Relaxed structures from a DFT study of the aqueous equilibrium [Au(H2O)4]³⁺ + C2O4²⁻ ⇌ [Au(C2O4)(H2O)2]⁺ + 2 H2O; ligand, in any protonation state: oxalate

They can include metastable forms and fragments. Learned potentials proposed many of the starting structures.

A dissolved species (1 Au, 2 C, 4 H and 6 O atoms, charge +1, singlet), relaxed in B3LYP-D4 in a continuum of water:
13
pbc="F F F"
Au -0.349 0.134 -0.304
O -0.23 -1.168 1.178
C 0.839 -0.999 1.935
O 1.083 -1.699 2.887
C 1.758 0.172 1.503
O 1.345 0.832 0.435
O 2.77 0.455 2.095
O -0.461 1.528 -1.81
O -2.151 -0.607 -0.956
H -2.266 -0.552 -1.926
H 0.127 2.293 -1.646
H -2.271 -1.548 -0.715
H -0.195 1.159 -2.677

A dissolved species (1 Au, 2 C, 6 H and 7 O atoms, charge +1, singlet), relaxed in B3LYP-D4 in a continuum of water:
16
pbc="F F F"
Au 0.654 -1.178 -0.279
O -2.051 3.4 0.037
C -1.936 2.251 -0.6
O -2.649 1.925 -1.516
C -0.788 1.354 -0.051
O -0.688 0.238 -0.69
O -0.115 1.759 0.89
O 1.548 -0.204 1.313
O -0.062 -2.167 -1.793
O 1.992 -2.703 -0.029
H -1.379 3.47 0.747
H 1.048 0.659 1.405
H 1.431 -0.696 2.149
H -0.855 -1.689 -2.097
H 1.659 -3.545 -0.4
H 2.19 -2.873 0.915

A dissolved species (1 Au, 2 C, 4 H and 6 O atoms, charge +1, singlet), relaxed in B3LYP-D4 in a continuum of water:
13
pbc="F F F"
Au -0.221 0.127 -0.328
O -0.067 -1.289 1.043
C 0.793 -0.995 2.002
O 1.019 -1.737 2.926
C 1.49 0.38 1.846
O 1.128 1.062 0.775
O 2.299 0.791 2.641
O -0.279 1.673 -1.68
O -1.672 -0.873 -1.38
H -1.577 -0.779 -2.349
H -0.085 1.375 -2.593
H -1.668 -1.834 -1.192
H -1.159 2.099 -1.711

A dissolved species (1 Au, 2 C, 4 H and 6 O atoms, charge +1, singlet), relaxed in B3LYP-D4 in a continuum of water:
13
pbc="F F F"
Au -0.333 -0.114 0.225
O 1.272 -0.8 -0.701
C 1.832 0.09 -1.502
O 2.82 -0.149 -2.151
C 1.118 1.464 -1.541
O 0.05 1.552 -0.77
O 1.509 2.379 -2.224
O -0.704 -1.896 1.173
O -1.981 0.726 1.125
H 0.087 -2.472 1.203
H -0.995 -1.777 2.1
H -1.879 0.791 2.096
H -2.794 0.205 0.968

A dissolved species with 12 outer waters (1 Au, 2 C, 28 H and 18 O atoms, charge +1, singlet), relaxed in B3LYP-D4 in a continuum of water:
49
pbc="F F F"
Au 1.333 0.3 -1.146
O 3.144 -0.309 -1.689
C 3.702 0.448 -2.6
O 4.822 0.246 -3.023
C 2.822 1.626 -3.1
O 1.645 1.716 -2.525
O 3.208 2.392 -3.957
O 1.119 -1.177 0.194
O -0.487 1.026 -0.695
H 1.983 -1.778 0.26
H 0.814 -0.823 1.141
H -0.453 1.534 0.209
H -1.181 0.27 -0.59
O -0.414 2.21 1.551
H -1.344 2.264 1.887
H -0.044 3.128 1.523
O -3 1.973 2.342
H -3.356 2.41 3.131
H -3.611 2.212 1.591
O -4.603 2.532 0.255
H -4.308 3.313 -0.237
H -4.564 1.786 -0.398
O -0.67 -3.095 -0.765
H -0.042 -2.462 -0.35
H -0.98 -3.653 -0.034
O 5.46 -2.148 -0.977
H 6.19 -1.901 -0.388
H 5.374 -1.398 -1.592
O 3.044 -2.787 0.261
H 2.669 -3.47 -0.351
H 3.889 -2.494 -0.157
O -2.256 -0.804 -0.413
H -2.375 -0.852 0.572
H -1.858 -1.666 -0.669
O 0.716 4.677 1.393
H 0.629 5.217 2.195
H 0.33 5.222 0.689
O 0.313 -0.306 2.402
H 0.235 0.663 2.237
H -0.63 -0.59 2.466
O -4.445 0.44 -1.496
H -5.222 -0.139 -1.464
H -3.699 -0.106 -1.152
O -2.416 -0.68 2.288
H -2.725 0.253 2.413
H -3.01 -1.239 2.811
O 1.736 -4.463 -1.479
H 0.829 -4.116 -1.329
H 1.69 -5.401 -1.237

A dissolved species with 12 outer waters (1 Au, 2 C, 30 H and 19 O atoms, charge +1, singlet), relaxed in B3LYP-D4 in a continuum of water:
52
pbc="F F F"
Au -0.575 -0.377 0.673
O -2.35 4.358 0.127
C -2.462 3.234 -0.521
O -3.363 3.001 -1.31
C -1.371 2.164 -0.316
O -1.765 1.224 0.482
O -0.314 2.228 -0.926
O 0.375 0.417 2.29
O -1.423 -1.241 -0.876
O 0.63 -1.993 0.867
H -1.549 4.415 0.768
H 1.288 0.783 1.979
H -0.142 1.189 2.713
H -2.025 -0.6 -1.339
H 0.269 -2.764 0.294
H 0.635 -2.361 1.837
O -0.477 -3.836 -0.549
H 0.081 -4 -1.355
H -1.153 -3.189 -0.84
O -0.625 0.788 -4.034
H -0.043 0.112 -3.612
H -0.689 0.522 -4.964
O 1.017 -3.921 -2.813
H 1.017 -2.932 -2.847
H 1.945 -4.17 -2.685
O -0.808 -5.117 1.925
H -0.422 -6.006 1.937
H -0.709 -4.803 0.998
O -2.909 0.37 -2.513
H -3.188 1.239 -2.167
H -2.152 0.568 -3.115
O 0.516 -3.096 3.147
H 0.077 -3.928 2.823
H 1.381 -3.369 3.491
O -0.921 2.361 3.381
H -0.716 3.183 2.872
H -0.615 2.532 4.285
O -0.369 4.506 1.759
H -0.278 5.388 2.154
H 0.483 4.315 1.285
O 2.697 -0.684 -0.606
H 2.215 -1.325 -0.047
H 3.557 -1.095 -0.788
O 0.731 -1.18 -2.629
H 1.469 -0.908 -2.042
H -0.045 -1.25 -2.021
O 2.626 1.259 1.402
H 2.429 2.137 1
H 2.761 0.647 0.641
O 1.749 3.655 0.312
H 2.337 4.276 -0.148
H 1.17 3.271 -0.376
